Relaxed crystal structures

Ho6BiO12 (R-3), relaxed in r2SCAN:
{"group": "R-3", "cell": {"a": 9.854, "c": 9.275}, "sites": [["Ho", "18f", 0.0454, 0.2568, 0.6478], ["Bi", "3a", 0, 0, 0], ["O", "18f", 0.0348, 0.2205, 0.3986], ["O", "18f", 0.0403, 0.2025, 0.8879]]}

Pr6OsO12 (R-3), relaxed in r2SCAN:
{"group": "R-3", "cell": {"a": 10.223, "c": 9.805}, "sites": [["Pr", "18f", 0.0472, 0.2568, 0.6462], ["Os", "3a", 0, 0, 0], ["O", "18f", 0.0377, 0.2267, 0.404], ["O", "18f", 0.0411, 0.1779, 0.8934]]}

Bi6OsO12 (P-1), relaxed in r2SCAN:
{"group": "P-1", "cell": {"a": 6.721, "b": 6.742, "c": 6.779, "alpha": 99.17, "beta": 101.54, "gamma": 100.56}, "sites": [["Bi", "2i", 0.1507, 0.584, 0.2941], ["Bi", "2i", 0.2929, 0.1458, 0.5822], ["Bi", "2i", 0.4192, 0.7062, 0.852], ["Os", "1a", 0, 0, 0], ["O", "2i", 0.012, 0.7185, 0.9318], ["O", "2i", 0.0707, 0.9803, 0.2868], ["O", "2i", 0.177, 0.4165, 0.542], ["O", "2i", 0.2933, 0.0699, 0.9891], ["O", "2i", 0.4277, 0.5514, 0.1817], ["O", "2i", 0.4417, 0.8021, 0.5613]]}

Nd6IrO12 (R-3), relaxed in r2SCAN:
{"group": "R-3", "cell": {"a": 10.137, "c": 9.721}, "sites": [["Nd", "18f", 0.0467, 0.2569, 0.6456], ["Ir", "3a", 0, 0, 0], ["O", "18f", 0.0372, 0.2263, 0.4037], ["O", "18f", 0.0424, 0.1805, 0.8925]]}

Pr6IrO12 (R-3), relaxed in r2SCAN:
{"group": "R-3", "cell": {"a": 10.222, "c": 9.808}, "sites": [["Pr", "18f", 0.0474, 0.257, 0.6461], ["Ir", "3a", 0, 0, 0], ["O", "18f", 0.0379, 0.2268, 0.4042], ["O", "18f", 0.0422, 0.1791, 0.8932]]}

Sm6RuO12 (R-3), relaxed in r2SCAN:
{"group": "R-3", "cell": {"a": 9.974, "c": 9.577}, "sites": [["Sm", "18f", 0.0462, 0.2572, 0.6452], ["Ru", "3a", 0, 0, 0], ["O", "18f", 0.0363, 0.2255, 0.4028], ["O", "18f", 0.0418, 0.1819, 0.8914]]}

Sm6OsO12 (R-3), relaxed in r2SCAN:
{"group": "R-3", "cell": {"a": 9.998, "c": 9.572}, "sites": [["Sm", "18f", 0.0452, 0.2561, 0.645], ["Os", "3a", 0, 0, 0], ["O", "18f", 0.0358, 0.2253, 0.4025], ["O", "18f", 0.041, 0.1814, 0.8915]]}

Tm6RuO12 (R-3), relaxed in r2SCAN:
{"group": "R-3", "cell": {"a": 9.58, "c": 9.144}, "sites": [["Tm", "18f", 0.0417, 0.2547, 0.6435], ["Ru", "3a", 0, 0, 0], ["O", "18f", 0.032, 0.2224, 0.3997], ["O", "18f", 0.0383, 0.1867, 0.8872]]}

Ac6OsO12 (R-3), relaxed in r2SCAN:
{"group": "R-3", "cell": {"a": 10.644, "c": 10.231}, "sites": [["Ac", "18f", 0.0495, 0.2554, 0.6513], ["Os", "3a", 0, 0, 0], ["O", "18f", 0.0401, 0.171, 0.8966], ["O", "18f", 0.0403, 0.229, 0.4063]]}

Y6OsO12 (R-3), relaxed in r2SCAN:
{"group": "R-3", "cell": {"a": 9.763, "c": 9.32}, "sites": [["Y", "18f", 0.0424, 0.2544, 0.6445], ["Os", "3a", 0, 0, 0], ["O", "18f", 0.0321, 0.2239, 0.4006], ["O", "18f", 0.0397, 0.1844, 0.8891]]}
